Relaxed surfaces of Sc4Ge2C (I4/mmm)

Miller indices refer to the conventional cell with roughly a = 4.3 Å, c = 14.2 Å. A slab's termination, or an adsorbate's site, needn't be the most stable one. Unless it was free, the lattice is the bulk crystal's, which may come from another functional.

A (001) slab (2 C, 4 Ge and 8 Sc atoms), relaxed in RPBE:
14
Lattice="4.3777 0 0 0 4.3777 0 0 0 26.7572" pbc="T T F"
Sc 0 0 7.537
Ge 2.189 2.189 7.726
C 0 0 9.776
Sc 2.189 0 9.775
Sc 0 2.189 9.775
Ge 2.189 2.189 11.793
Sc 0 0 12.131
Sc 2.189 2.189 14.626
Ge 0 0 14.964
Sc 2.189 0 16.982
Sc 0 2.189 16.982
C 2.189 2.189 16.981
Ge 0 0 19.032
Sc 2.189 2.189 19.22

A (001) slab with H added as an adsorbate (4 C, 8 Ge, 1 H and 16 Sc atoms), relaxed in RPBE with the first 18 atoms held:
29
Lattice="4.3777 4.3777 0 -4.3777 4.3777 0 0 0 26.7572" pbc="T T F"
Sc 0 0 6.287
Sc 0 4.378 6.287
Ge -2.189 2.189 6.476
Ge 2.189 2.189 6.476
C 0 0 8.526
Sc 0 2.189 8.525
Sc -2.189 4.378 8.525
C 0 4.378 8.526
Sc 2.189 4.378 8.525
Sc 0 6.567 8.525
Ge -2.189 2.189 10.543
Ge 2.189 2.189 10.543
Sc 0 0 10.881
Sc 0 4.378 10.881
Sc -2.189 2.189 13.376
Sc 2.189 2.189 13.376
Ge 0 0 13.714
Ge 0 4.378 13.714
C -2.189 2.189 15.728
Sc 0 2.215 15.71
C 2.189 2.189 15.729
Sc -2.162 4.378 15.71
Sc 2.162 4.377 15.71
Sc 0 6.539 15.71
Ge 0.001 0.001 17.689
Ge 0 4.378 17.829
Sc 2.188 2.188 17.919
Sc 2.188 6.566 17.918
H 4.375 4.375 19.292

A (001) slab with H added as an adsorbate (4 C, 8 Ge, 1 H and 16 Sc atoms), relaxed in RPBE with the first 18 atoms held:
29
Lattice="4.3777 4.3777 0 -4.3777 4.3777 0 0 0 26.7572" pbc="T T F"
Sc 0 0 6.287
Sc 0 4.378 6.287
Ge -2.189 2.189 6.476
Ge 2.189 2.189 6.476
C 0 0 8.526
Sc 0 2.189 8.525
Sc -2.189 4.378 8.525
C 0 4.378 8.526
Sc 2.189 4.378 8.525
Sc 0 6.567 8.525
Ge -2.189 2.189 10.543
Ge 2.189 2.189 10.543
Sc 0 0 10.881
Sc 0 4.378 10.881
Sc -2.189 2.189 13.376
Sc 2.189 2.189 13.376
Ge 0 0 13.714
Ge 0 4.378 13.714
C -2.181 2.188 15.746
Sc 0 2.189 15.722
C 2.181 2.188 15.746
Sc -2.19 4.377 15.727
Sc 2.19 4.377 15.727
Sc 0 6.565 15.713
H 0 2.187 17.806
Ge 0 4.535 17.834
Ge 0 8.596 17.835
Sc -2.147 2.188 17.98
Sc 2.147 2.188 17.98

A (001) slab with OH added as an adsorbate (4 C, 8 Ge, 1 H, 1 O and 16 Sc atoms), relaxed in RPBE with the first 18 atoms held:
30
Lattice="4.3777 4.3777 0 -4.3777 4.3777 0 0 0 26.7572" pbc="T T F"
Sc 0 0 6.287
Sc 0 4.378 6.287
Ge -2.189 2.189 6.476
Ge 2.189 2.189 6.476
C 0 0 8.526
Sc 0 2.189 8.525
Sc -2.189 4.378 8.525
C 0 4.378 8.526
Sc 2.189 4.378 8.525
Sc 0 6.567 8.525
Ge -2.189 2.189 10.543
Ge 2.189 2.189 10.543
Sc 0 0 10.881
Sc 0 4.378 10.881
Sc -2.189 2.189 13.376
Sc 2.189 2.189 13.376
Ge 0 0 13.714
Ge 0 4.378 13.714
C -2.189 6.565 15.622
Sc 0.011 2.187 15.74
Sc -2.19 4.388 15.741
Sc 2.188 4.364 15.741
Sc -0.012 6.565 15.742
C 2.188 6.565 15.714
Ge -0.005 4.375 17.703
Ge -0.001 8.751 17.704
Sc 2.19 6.562 17.961
Sc 2.186 2.189 18.269
O 2.189 2.199 20.144
H 2.207 2.225 21.106

A (001) slab with OH added as an adsorbate (4 C, 8 Ge, 1 H, 1 O and 16 Sc atoms), relaxed in RPBE with the first 18 atoms held:
30
Lattice="4.3777 4.3777 0 -4.3777 4.3777 0 0 0 26.7572" pbc="T T F"
Sc 0 0 6.287
Sc 0 4.378 6.287
Ge -2.189 2.189 6.476
Ge 2.189 2.189 6.476
C 0 0 8.526
Sc 0 2.189 8.525
Sc -2.189 4.378 8.525
C 0 4.378 8.526
Sc 2.189 4.378 8.525
Sc 0 6.567 8.525
Ge -2.189 2.189 10.543
Ge 2.189 2.189 10.543
Sc 0 0 10.881
Sc 0 4.378 10.881
Sc -2.189 2.189 13.376
Sc 2.189 2.189 13.376
Ge 0 0 13.714
Ge 0 4.378 13.714
Sc 0 2.183 15.614
C -2.17 2.19 15.682
C 2.17 2.19 15.682
Sc -2.177 4.379 15.764
Sc 2.177 4.379 15.764
Sc 0 6.579 15.801
Ge 0 4.475 17.642
Ge 0 8.692 17.628
Sc -1.696 2.174 18.174
Sc 1.696 2.174 18.174
O 0 2.21 19.639
H 0 3.078 20.085

A (110) slab (4 C, 8 Ge and 16 Sc atoms), relaxed in r2SCAN:
28
Lattice="6.1222 0 0 -3.0611 7.0898 0 0 0 27.1443" pbc="T T F"
Sc 1.901 0 7.759
C 0.109 0 8.839
Ge 2.927 2.06 9.158
Sc 0.009 2.31 9.206
Sc 3.071 4.779 9.206
Ge -0.134 5.03 9.158
Sc 4.439 0 10.252
Sc 1.4 0 10.656
C 3.078 0 12.023
Ge -0.027 1.98 12.064
Sc 3.059 2.311 12.068
Sc -0.002 4.778 12.068
Ge 3.034 5.109 12.064
Sc 4.689 0 13.465
Sc 1.628 0 13.68
C 0.017 0 15.121
Ge 3.034 1.98 15.081
Sc -0.002 2.311 15.077
Sc 3.059 4.778 15.077
Ge -0.027 5.109 15.081
Sc 4.461 0 16.488
Sc 1.378 0 16.892
Sc 3.071 2.31 17.938
Sc 0.009 4.779 17.938
Ge -0.134 2.06 17.986
Ge 2.927 5.03 17.986
C 3.17 0 18.305
Sc 4.962 0 19.385

A (100) slab (5 C, 10 Ge and 20 Sc atoms), relaxed in r2SCAN:
35
Lattice="4.329 0 0 0 14.1796 0 0 0 23.558" pbc="T T F"
C 0 0 7.396
Sc 2.165 0 7.4
Sc 2.165 7.09 7.362
Ge 0 5.079 7.661
Ge 0 9.1 7.661
Sc 0 2.401 7.861
Sc 0 11.779 7.861
Sc 0 0 9.609
Ge 2.165 1.945 9.614
Sc 2.165 4.805 9.609
Sc 0 7.09 9.576
C 2.165 7.09 9.567
Sc 2.165 9.374 9.609
Ge 2.165 12.234 9.614
C 0 0 11.779
Sc 2.165 0 11.779
Sc 0 2.332 11.779
Ge 0 5.114 11.779
Sc 2.165 7.09 11.779
Ge 0 9.066 11.779
Sc 0 11.848 11.779
Sc 0 0 13.949
Ge 2.165 1.945 13.944
Sc 2.165 4.805 13.949
Sc 2.165 9.374 13.949
Ge 2.165 12.234 13.944
Sc 0 7.09 13.982
C 2.165 7.09 13.991
Sc 0 2.401 15.697
Sc 0 11.779 15.697
Ge 0 5.079 15.897
Ge 0 9.1 15.897
C 0 0 16.163
Sc 2.165 0 16.158
Sc 2.165 7.09 16.196

A (101) slab (8 C, 16 Ge and 32 Sc atoms), relaxed in r2SCAN:
56
Lattice="4.329 0 0 0 14.8257 0 0 0 31.4614" pbc="T T F"
Sc 2.165 14.783 7.422
C 0 0.385 7.519
Sc 0 2.149 8.652
Sc 2.165 9.768 8.906
Ge 2.165 12.293 9.044
Ge 0 4.767 9.194
Sc 2.165 6.498 9.376
Sc 0 14.002 9.386
Ge 0 8.572 10.025
Ge 2.165 1.177 10.185
Sc 2.165 3.848 10.998
Sc 0 11.317 11.057
C 2.165 6.148 11.53
Sc 0 6.087 11.568
C 0 13.527 11.579
Sc 2.165 13.534 11.594
Sc 0 0.914 12.235
Sc 2.165 8.307 12.212
Ge 0 3.596 13.136
Ge 2.165 10.993 13.109
Sc 2.165 5.528 13.639
Sc 0 12.939 13.676
Ge 0 7.416 14.199
Ge 2.165 14.807 14.245
Sc 2.165 2.666 15.037
Sc 0 10.069 15.061
Sc 0 4.895 15.717
C 2.165 4.908 15.723
C 0 12.275 15.739
Sc 2.165 12.287 15.745
Sc 2.165 7.114 16.4
Sc 0 14.516 16.424
Ge 0 2.376 17.217
Ge 2.165 9.767 17.263
Sc 2.165 4.243 17.786
Sc 0 11.655 17.822
Ge 2.165 13.586 18.325
Ge 0 6.19 18.352
Sc 2.165 1.443 19.226
Sc 0 8.875 19.249
Sc 0 3.648 19.868
C 2.165 3.656 19.882
C 0 11.034 19.931
Sc 2.165 11.096 19.893
Sc 2.165 5.865 20.405
Sc 0 13.335 20.464
Ge 0 1.18 21.276
Ge 2.165 8.611 21.436
Sc 2.165 3.18 22.076
Sc 0 10.684 22.085
Ge 2.165 12.415 22.268
Ge 0 4.889 22.417
Sc 0 7.414 22.556
Sc 2.165 0.208 22.81
C 2.165 1.972 23.942
Sc 0 2.399 24.04

A (301) slab (16 C, 32 Ge and 64 Sc atoms), relaxed in r2SCAN:
112
Lattice="4.329 0 0 0 42.7584 0 0 0 26.3847" pbc="T T F"
Sc 2.165 0.012 7.376
C 0 0.457 7.391
Sc 2.165 7.062 8.116
Sc 0 2.406 8.16
Ge 0 5.122 8.219
Ge 2.165 26.595 8.247
Sc 0 28.543 8.195
Sc 2.165 24.061 8.362
Ge 0 9.002 8.609
Ge 2.165 30.46 8.689
C 0 14.104 8.798
Sc 2.165 14.06 8.796
Sc 0 35.514 8.859
C 2.165 35.558 8.864
Sc 0 11.626 9.02
Sc 2.165 33.093 9.084
Sc 2.165 20.888 9.429
Sc 0 42.332 9.439
Sc 0 16.377 9.49
Ge 0 19.056 9.55
Ge 2.165 40.516 9.454
Sc 2.165 37.828 9.553
Ge 0 23.064 9.69
Ge 2.165 1.728 9.84
Sc 2.165 4.552 10.129
Sc 0 26.006 10.216
Sc 0 6.834 10.347
C 2.165 6.851 10.322
C 0 28.262 10.383
Sc 2.165 28.291 10.406
Sc 2.165 9.098 10.572
Sc 0 30.543 10.649
Ge 2.165 11.924 10.808
Ge 0 33.372 10.874
Sc 0 13.837 10.999
Sc 2.165 35.292 11.067
Ge 2.165 15.769 11.2
Ge 0 37.218 11.268
Sc 2.165 18.576 11.506
Sc 0 40.037 11.531
Sc 0 20.881 11.64
C 2.165 20.911 11.603
C 0 42.305 11.689
Sc 2.165 42.306 11.686
Sc 0 1.844 11.933
Sc 2.165 23.195 11.919
Ge 0 4.647 12.355
Ge 2.165 26.024 12.42
Sc 2.165 6.602 12.507
Sc 0 28.032 12.572
Ge 0 8.571 12.733
Ge 2.165 29.995 12.778
Sc 0 11.316 12.939
Sc 2.165 32.777 13.006
C 0 13.641 13.16
Sc 2.165 13.63 13.159
Sc 0 35.086 13.226
C 2.165 35.075 13.225
Sc 0 15.939 13.379
Sc 2.165 37.4 13.446
Ge 0 18.721 13.607
Ge 2.165 40.145 13.651
Sc 2.165 20.684 13.813
Sc 0 42.114 13.878
Ge 2.165 1.31 14.03
Ge 0 22.692 13.965
Sc 2.165 4.114 14.452
Sc 0 25.521 14.466
Sc 0 6.41 14.699
C 2.165 6.411 14.696
Sc 2.165 27.835 14.745
C 0 27.805 14.782
Sc 2.165 8.679 14.853
Sc 0 30.14 14.879
Ge 2.165 11.498 15.117
Ge 0 32.947 15.184
Sc 0 13.424 15.318
Sc 2.165 34.879 15.386
Ge 2.165 15.344 15.511
Ge 0 36.792 15.577
Sc 2.165 18.173 15.735
Sc 0 39.618 15.812
Sc 0 20.425 15.979
C 2.165 20.454 16.002
Sc 2.165 41.882 16.038
C 0 41.865 16.063
Sc 2.165 22.71 16.168
Sc 0 1.405 16.256
Ge 0 4.23 16.544
Ge 2.165 25.652 16.695
Sc 0 10.888 16.832
Ge 2.165 29.66 16.835
Sc 2.165 6.384 16.946
Ge 0 8.2 16.931
Sc 2.165 32.339 16.894
Sc 0 27.828 16.956
Sc 0 15.623 17.301
Sc 2.165 37.09 17.365
C 0 13.158 17.521
Sc 2.165 13.202 17.525
C 2.165 34.612 17.587
Sc 0 34.656 17.589
Ge 0 18.256 17.696
Ge 2.165 39.714 17.776
Sc 0 24.655 18.023
Ge 0 22.121 18.138
Ge 2.165 0.835 18.165
Sc 2.165 3.551 18.225
Sc 2.165 20.173 18.19
Sc 0 41.654 18.269
C 2.165 5.501 18.993
Sc 0 5.946 19.009

A (312) slab (16 C, 32 Ge and 64 Sc atoms), relaxed in r2SCAN:
112
Lattice="13.1178 0 0 -3.3777 15.0709 0 0 0 25.653" pbc="T T F"
C -3.198 14.63 7.636
Ge 6.72 2.163 8.095
Ge 4.982 9.655 8.077
Sc 7.989 14.203 8.141
Sc 3.881 2.455 8.163
Sc 9.578 6.674 8.212
Sc 2.123 9.988 8.166
Sc -1.908 13.262 8.347
Sc -0.103 5.695 8.48
Ge 1.329 3.587 8.601
C 7.85 5.692 8.719
Ge -0.445 11.003 8.65
C 6.101 13.187 8.708
Sc 8.315 0.094 8.778
Sc 6.611 7.675 8.839
Sc 0.471 1.031 9.075
Sc 4.368 11.991 9.242
Sc 8.906 3.562 9.287
Sc 6.079 4.471 9.275
Sc -1.258 8.514 9.324
Sc 7.209 11.118 9.299
Ge 3.235 0.141 9.447
Ge 1.466 7.652 9.412
Ge 10.561 1.358 9.812
Ge 8.911 8.883 9.8
C 4.286 3.519 10.05
Sc 2.958 5.382 9.994
C 2.57 11.035 10.032
Sc 1.191 12.891 9.954
Ge 11.034 5.657 10.378
Ge 9.289 13.091 10.519
Sc 5.557 1.54 10.643
Sc 3.855 9.081 10.634
Sc 6.489 13.643 10.81
Sc 2.533 2.449 10.882
Sc 8.154 6.104 10.881
Sc 0.83 10.003 10.928
Sc -0.519 3.34 11.03
Sc -2.221 10.913 11.066
Ge 5.363 6.781 11.184
Ge 3.677 14.324 11.183
C 0.682 1.45 11.408
C -1.007 8.964 11.446
Ge 7.499 3.562 11.85
Ge 5.797 11.086 11.846
Sc -1.474 14.607 11.847
Sc 0.236 7.062 11.911
Sc 12.018 0.384 11.958
Sc 10.317 7.926 12.063
Sc 3.055 11.717 12.108
Sc 4.747 4.171 12.154
Sc 9.018 1.243 12.318
Sc 7.298 8.776 12.41
Ge 1.774 4.741 12.495
Ge 0.083 12.294 12.507
C 8.574 6.888 12.839
C 6.88 14.438 12.814
Ge 2.254 9.032 13.146
Ge 3.941 1.514 13.158
Sc 8.156 12.55 13.243
Sc 9.814 5.012 13.335
Sc 0.967 2.084 13.499
Sc -0.718 9.609 13.545
Sc 5.138 13.399 13.59
Sc 6.814 5.871 13.695
Sc 2.1 14.263 13.742
Ge 11.334 2.692 13.803
Sc 3.811 6.719 13.806
Ge 9.658 10.24 13.807
C 5.033 4.805 14.245
C 3.344 12.362 14.207
Ge -1.34 7.002 14.47
Ge -3.027 14.545 14.469
Sc 6.234 2.915 14.623
Sc 4.557 10.413 14.587
Sc 1.507 11.323 14.725
Sc 10.678 0.151 14.772
Sc 3.181 3.806 14.771
Sc 8.966 7.683 14.843
Sc 0.158 4.715 15.01
Sc -1.519 12.245 15.019
Ge 6.165 8.235 15.134
Ge 7.799 0.597 15.275
C 1.428 2.735 15.603
C -0.234 10.29 15.621
Sc 2.756 0.873 15.659
Sc 1.146 8.434 15.699
Ge 8.272 4.897 15.841
Ge 6.544 12.442 15.853
Ge 2.48 6.114 16.206
Ge 0.871 13.674 16.241
Sc 3.594 12.812 16.329
Sc -0.365 1.783 16.378
Sc 9.926 2.692 16.366
Sc -2.032 9.335 16.411
Sc 8.246 10.208 16.354
Sc 5.244 5.224 16.578
Sc 8.844 13.651 16.814
C 10.982 0.563 16.934
Sc 10.517 6.161 16.875
C 9.354 8.138 16.945
Ge 2.782 10.323 17.003
Ge 4.385 2.668 17.053
Sc 5.817 0.56 17.174
Sc 4.245 8.064 17.306
Sc 5.876 14.651 17.441
Sc 1.833 3.8 17.49
Sc 7.465 7.123 17.512
Sc 0.214 11.337 17.487
Ge 12.112 4.092 17.558
Ge 10.473 11.67 17.576
C 5.535 6.695 18.017

A (211) slab (12 C, 24 Ge and 48 Sc atoms), relaxed in r2SCAN:
84
Lattice="9.68 0 0 -3.872 14.3111 0 0 0 26.4092" pbc="T T F"
Sc -1.932 14.308 7.569
Ge -0.043 5.14 7.98
Ge 3.05 12.174 8.001
C 0.112 0.252 8.336
Sc 3.271 9.436 8.339
C 2.917 7.275 8.4
Sc 1.006 13.978 8.383
Sc 0.278 2.535 8.529
Sc 7.482 6.917 8.467
Sc 2.795 5.067 8.649
Ge 3.005 2.104 9.044
Sc 5.718 12.01 8.954
Sc 7.792 0.131 9.203
Sc 0.973 7.34 9.244
Ge 5.88 9.292 9.317
Ge -1.063 12.51 9.556
Ge 5.844 5.272 9.926
C 5.815 0.314 10.168
Sc 5.611 2.618 10.199
Sc 4.01 7.326 10.233
C -1.024 7.533 10.191
Sc -1.202 9.802 10.238
Sc 0.931 0.256 10.404
Sc 2.071 12.204 10.648
Sc -0.935 5.096 10.669
Ge 1.935 9.495 11.024
Ge 8.738 2.349 11.053
Sc 3.874 0.322 11.27
Sc 6.788 7.497 11.365
Ge 1.912 5.601 11.547
Ge 4.857 12.772 11.557
Sc 4.863 9.944 11.95
Sc 1.971 2.819 11.983
Sc 6.825 0.53 12.164
Sc 0.004 7.693 12.17
C 1.967 0.514 12.272
C 4.849 7.682 12.296
Sc 4.817 5.374 12.609
Sc -1.978 12.551 12.651
Ge 4.796 2.577 12.901
Ge -1.952 9.776 13.015
Sc 2.877 7.79 13.119
Sc 0.027 0.675 13.29
Ge 0.984 13.001 13.394
Ge 7.788 5.888 13.508
Sc 7.767 3.091 13.8
Sc 1.01 10.225 13.758
C 7.735 0.783 14.113
C 0.937 7.951 14.137
Sc 2.9 0.772 14.239
Sc 5.759 7.935 14.246
Sc 0.933 5.646 14.426
Sc 3.849 12.832 14.459
Ge 0.992 2.864 14.862
Ge 3.855 10.004 14.852
Sc 5.796 0.968 15.045
Sc -0.97 8.143 15.14
Ge 3.846 6.116 15.356
Ge -2.903 13.281 15.385
Sc 3.839 3.37 15.741
Sc 6.641 10.572 15.761
Sc 1.973 8.209 16.005
C 3.928 0.932 16.219
Sc 8.574 1.139 16.176
Sc 6.973 5.847 16.21
C 6.769 8.151 16.241
Sc 0.234 12.974 16.171
Ge 6.74 3.193 16.483
Ge 0.095 10.266 16.853
Ge 2.832 13.484 17.092
Sc 1.931 1.125 17.165
Sc 4.792 8.334 17.206
Ge -0.101 6.361 17.366
Sc 2.994 10.767 17.456
Sc 0.109 3.398 17.761
Sc 5.102 1.548 17.942
Sc 2.626 5.93 17.88
C -0.013 1.19 18.009
Sc -1.974 8.798 18.027
C 2.792 8.213 18.073
Sc 5.441 13.34 18.07
Ge 2.947 3.325 18.429
Ge 5.662 10.602 18.408
Sc 0.964 8.468 18.84

A (301) slab (16 C, 32 Ge and 64 Sc atoms), relaxed in r2SCAN:
112
Lattice="8.658 0 0 -2.1645 21.3792 0 0 0 26.3847" pbc="T T F"
Sc 0.003 0.847 7.328
Ge 2.094 2.309 7.939
Ge 6.567 2.307 7.932
Sc 0 7.322 8.233
C 2.165 7.283 8.191
Sc 4.331 7.295 8.229
C 6.495 7.281 8.204
Sc 2.154 4.924 8.396
Sc 6.506 4.925 8.396
Sc 0.006 14.292 8.793
Sc 4.323 14.291 8.793
Sc 2.163 9.619 8.896
Sc 6.497 9.613 8.901
Ge 2.165 12.284 8.912
Ge 6.493 12.282 8.91
C 6.494 21.089 9.23
Ge 2.165 16.233 9.264
Ge 6.493 16.228 9.256
Sc 2.203 0.012 9.401
Sc 6.455 0.009 9.394
C 2.165 21.093 9.5
Sc 4.335 2.274 9.587
Sc 6.495 18.865 9.706
Sc 2.163 18.902 9.771
Sc -0.007 2.433 9.937
Ge 4.332 5.111 10.195
Ge -0.001 5.176 10.208
Sc 2.172 7.076 10.421
Sc 6.488 7.068 10.44
Ge 0 8.992 10.602
Ge 4.331 8.987 10.593
Sc -0.001 11.819 10.832
Sc 4.331 11.817 10.832
C 0 14.089 10.993
Sc 2.165 14.09 11.011
C 4.329 14.088 10.993
Sc 6.493 14.091 11.004
Sc 0.004 16.361 11.244
Sc 4.325 16.36 11.243
Ge -0.017 19.186 11.54
Ge 4.345 19.186 11.54
Sc 6.49 21.173 11.599
Sc 2.168 21.242 11.653
Ge 2.14 1.737 11.884
Ge 6.518 1.741 11.876
Sc 2.193 4.531 12.305
Sc 6.471 4.53 12.362
Sc -0.001 6.823 12.596
C 2.166 6.821 12.56
Sc 4.332 6.835 12.595
C 6.494 6.829 12.6
Sc 2.159 9.144 12.817
Sc 6.5 9.152 12.832
Ge 2.165 11.924 13.017
Ge 6.494 11.929 13.015
Sc -0.003 13.888 13.192
Sc 4.332 13.887 13.192
Ge 6.493 15.846 13.37
Ge 2.164 15.851 13.368
Sc 2.17 18.631 13.568
Sc 6.488 18.623 13.553
Sc -0.003 20.94 13.79
C 6.493 20.947 13.785
C 2.163 20.954 13.825
Sc 4.33 20.952 13.789
Sc 0.023 1.866 14.023
Sc 4.3 1.865 14.079
Ge -0.024 4.655 14.509
Ge 4.353 4.659 14.501
Sc 2.161 6.533 14.732
Sc 6.497 6.602 14.786
Ge -0.016 8.589 14.845
Ge 4.346 8.589 14.845
Sc 0.004 11.415 15.142
Sc 4.325 11.414 15.141
C 0 13.687 15.392
Sc 2.164 13.685 15.374
C 4.329 13.686 15.392
Sc 6.494 13.684 15.38
Sc -0.002 15.958 15.553
Sc 4.33 15.956 15.553
Ge -0.002 18.788 15.791
Ge 4.329 18.783 15.783
Sc 6.499 20.707 15.944
Sc 2.157 20.7 15.963
Ge 6.494 1.22 16.177
Ge 2.161 1.285 16.19
Sc 6.5 3.963 16.447
Sc 2.166 8.873 16.614
Sc 6.493 8.91 16.679
Sc 2.159 4.122 16.797
C 2.164 6.683 16.885
Sc 0.038 6.387 16.99
Sc 4.29 6.384 16.983
Ge 2.164 11.542 17.121
Ge 6.494 11.547 17.128
C 6.493 6.686 17.155
Ge 2.164 15.491 17.473
Ge 6.494 15.493 17.475
Sc 2.166 18.156 17.489
Sc 6.49 18.162 17.484
Sc 0.006 13.484 17.592
Sc 4.323 13.483 17.592
Sc -0.012 1.471 17.988
Sc 4.339 1.472 17.989
Sc -0.002 20.48 18.156
C 2.164 20.492 18.194
Sc 4.329 20.453 18.151
C 6.492 20.494 18.181
Ge 4.399 4.087 18.446
Ge -0.073 4.088 18.453
Sc 6.491 5.549 19.057

A (312) slab (8 C, 16 Ge and 32 Sc atoms), relaxed in r2SCAN with the first 22 atoms held:
56
Lattice="7.7224 0 0 2.8689 12.8003 0 0 0 25.2779" pbc="T T F"
Sc 7.428 5.745 10.579
Sc 5.902 2.97 10.81
Sc 3.476 9.37 10.81
Sc 4.377 0.195 11.042
Ge 2.266 6.715 11.107
C 6.509 1.004 11.482
Sc 0.919 1.812 11.923
Ge 5.899 8.093 11.857
Sc 4.689 5.438 12.154
Sc 9.985 11.838 12.154
Sc 8.459 9.064 12.386
Ge 3.479 2.783 12.451
C 2.869 9.872 12.827
Ge 7.112 4.161 13.202
Sc 5.001 10.681 13.267
Sc 5.902 1.506 13.499
Sc 3.476 7.906 13.499
Sc 1.95 5.132 13.73
Ge 7.561 11.651 13.796
C 4.082 5.94 14.171
Ge 0.603 0.229 14.546
Sc 6.214 6.749 14.611
C 0.483 0.077 7.659
Sc 6.177 4.299 8.133
Ge 7.076 7.029 8.091
Sc 3.336 10.892 8.111
Sc 2.103 1.039 8.359
Ge 4.575 2.019 8.613
C 3.892 8.853 8.725
Sc 9.432 8.16 8.76
Sc 6.872 0.625 9.168
Sc 4.682 6.914 9.308
Sc 6.165 9.499 9.321
Ge 8.31 3.177 9.459
Sc 3.133 4.015 9.906
Ge 8.718 10.622 9.882
C 5.239 4.932 10.032
Ge 4.688 11.949 10.551
Sc 4.685 3.939 14.766
Sc 9.929 10.394 14.816
Sc 3.165 1.172 15.009
Ge 8.823 7.733 15.25
C 5.339 2.013 15.633
Sc 7.438 2.911 15.706
Ge 4.708 9.075 15.867
Sc 5.904 0.027 16.347
Ge 2.26 3.835 16.273
Sc 3.667 6.323 16.305
Sc 7.256 10.276 16.353
Sc 4.039 11.597 16.868
C 9.55 10.825 16.958
Ge 5.944 4.974 17.056
Sc 8.392 5.813 17.156
Sc 4.398 2.625 17.497
Sc 2.39 8.911 17.475
Ge 6.379 12.718 17.577

A (213) slab (12 C, 24 Ge and 48 Sc atoms), relaxed in r2SCAN:
84
Lattice="9.68 0 0 -1.936 15.3229 0 0 0 25.6801" pbc="T T F"
Sc 7.85 0.454 7.501
Sc 6.059 2.974 7.912
Sc -1.608 13.167 7.992
Sc 1.054 0.899 8.241
C 5.945 0.836 8.256
Sc -0.263 8.319 8.443
Ge 0.924 14.003 8.378
Ge 8.752 2.926 8.527
Ge 2.512 6.575 8.559
Ge 7.84 10.63 8.68
Sc 2.743 9.302 8.809
Sc 3.93 1.131 9.131
Sc 3.687 13.993 9.346
Sc 1.962 3.837 9.462
Sc 0.73 11.53 9.58
C 3.854 7.758 9.653
Sc 5.097 6.072 9.816
Ge 6.819 14.63 9.939
C 0.935 9.237 9.973
Sc 5.746 9.185 9.981
C 1.986 1.573 10.052
Sc 6.824 1.366 10.239
Ge 7.72 6.968 10.154
Ge 3.789 11.428 10.332
Ge 4.927 3.515 10.369
Sc 0.056 1.853 11.032
Sc 1.18 7.058 11.011
Sc 6.799 12.02 11.045
Sc 0.004 14.709 11.018
Sc 7.862 4.303 11.06
Sc -0.983 9.458 11.106
Ge 4.844 -0.002 11.762
Ge 3.909 7.669 11.803
Sc 2.976 2.19 11.943
Sc 1.925 9.875 11.874
C 6.712 9.891 11.868
C 7.801 2.184 11.985
Ge 0.986 4.422 12.105
Ge -0.053 12.086 12.192
Sc 6.699 7.747 12.72
Sc 4.786 10.294 12.758
Sc 2.808 12.748 12.815
Sc 7.84 0.05 12.865
Sc 5.862 2.504 12.922
Sc 3.949 5.052 12.961
Ge 1.021 0.712 13.489
Ge -0.018 8.376 13.575
C 2.847 10.614 13.696
Sc 7.672 10.608 13.737
C 3.936 2.907 13.812
Sc 8.723 2.923 13.807
Ge 6.739 5.129 13.877
Ge 5.804 12.8 13.918
Sc 3.849 0.778 14.635
Sc 1.951 3.34 14.574
Sc 2.786 8.495 14.62
Sc 0.912 10.945 14.648
Sc -0.212 5.74 14.669
Sc -0.972 13.412 14.662
Ge 6.859 1.37 15.348
Ge 5.721 9.283 15.311
Sc 3.824 11.432 15.441
Ge 2.928 5.831 15.526
C -1.018 11.225 15.628
C 0.033 3.562 15.707
Sc 4.902 3.613 15.699
Ge 1.893 13.492 15.741
Sc 5.551 6.726 15.865
C 6.794 5.04 16.027
Sc 0.238 1.269 16.1
Sc -0.994 8.961 16.218
Sc 5.025 14.128 16.334
Sc 6.718 11.667 16.549
Sc 7.905 3.496 16.871
Ge 2.808 2.169 17
Ge 8.136 6.223 17.122
Sc 1.231 4.479 17.237
Ge 1.896 9.872 17.153
Ge 7.788 14.118 17.302
Sc -0.086 11.9 17.439
C 4.703 11.962 17.424
Sc 0.64 14.954 17.688
Sc 4.589 9.825 17.768
Sc 2.798 12.344 18.179

A (323) slab (9 C, 18 Ge and 36 Sc atoms), relaxed in r2SCAN with the first 25 atoms held:
63
Lattice="9.8547 0 0 0.6044 11.5858 0 0 0 25.5627" pbc="T T F"
Ge 8.079 8.073 10.941
C 7.953 0.099 11.036
Sc 3.328 5.892 11.036
Ge 8.431 3.711 11.131
Sc 10.086 6.262 11.628
Sc 5.23 8.219 11.618
Sc 10.228 10.177 11.608
Ge 1.423 1.141 12.105
C 1.902 4.753 12.2
Sc 7.131 10.546 12.2
Ge 2.38 8.365 12.294
Sc 8.428 1.288 12.781
Sc 3.573 3.245 12.771
Sc 4.034 10.916 12.791
Ge 5.227 5.795 13.268
Sc 0.475 3.615 13.363
C 5.705 9.408 13.363
Ge 5.579 1.434 13.458
Sc 2.377 5.942 13.945
Sc 7.376 7.899 13.935
Sc 7.233 3.984 13.955
Ge 9.03 10.45 14.432
C 8.904 2.476 14.527
Sc 4.279 8.269 14.527
Ge 9.382 6.088 14.622
Ge 7.29 6.317 7.772
Sc 4.257 5.602 8.228
Sc 9.685 7.848 8.315
Sc 9.365 4.164 8.393
Sc 5.659 8.439 8.394
C 0.861 2.462 8.675
Ge 0.928 10.37 8.743
C 7.659 8.081 8.857
Ge 1.533 5.99 8.957
Sc 2.367 0.86 9.21
Sc 8.014 10.334 9.337
Sc 2.821 8.594 9.626
C 4.619 7.125 9.714
Sc 9.352 1.285 9.794
Ge 4.409 3.522 9.98
Ge 5.17 10.718 10.008
Sc 1.605 3.55 10.352
Sc 6.494 5.64 10.428
Sc 6.178 1.626 10.689
Sc 0.805 0.939 14.922
Sc 1.091 8.546 15.04
Sc 6.178 10.641 15.07
Ge 2.375 3.501 15.608
Sc 7.506 1.331 15.817
C 2.862 7.089 15.821
Ge 3.375 10.773 15.821
Sc 4.657 5.577 16.009
Sc 4.553 1.817 16.091
Sc 9.391 3.547 16.341
Ge 6.644 3.863 16.754
Sc 1.39 5.909 16.841
Ge 6.044 8.213 16.824
C 6.071 0.093 16.976
Sc 8.036 6.402 17.018
Sc 8.305 9.976 17.117
Sc 3.016 8.472 17.42
Ge 10.145 8.108 17.878
Sc 5.224 10.614 17.906
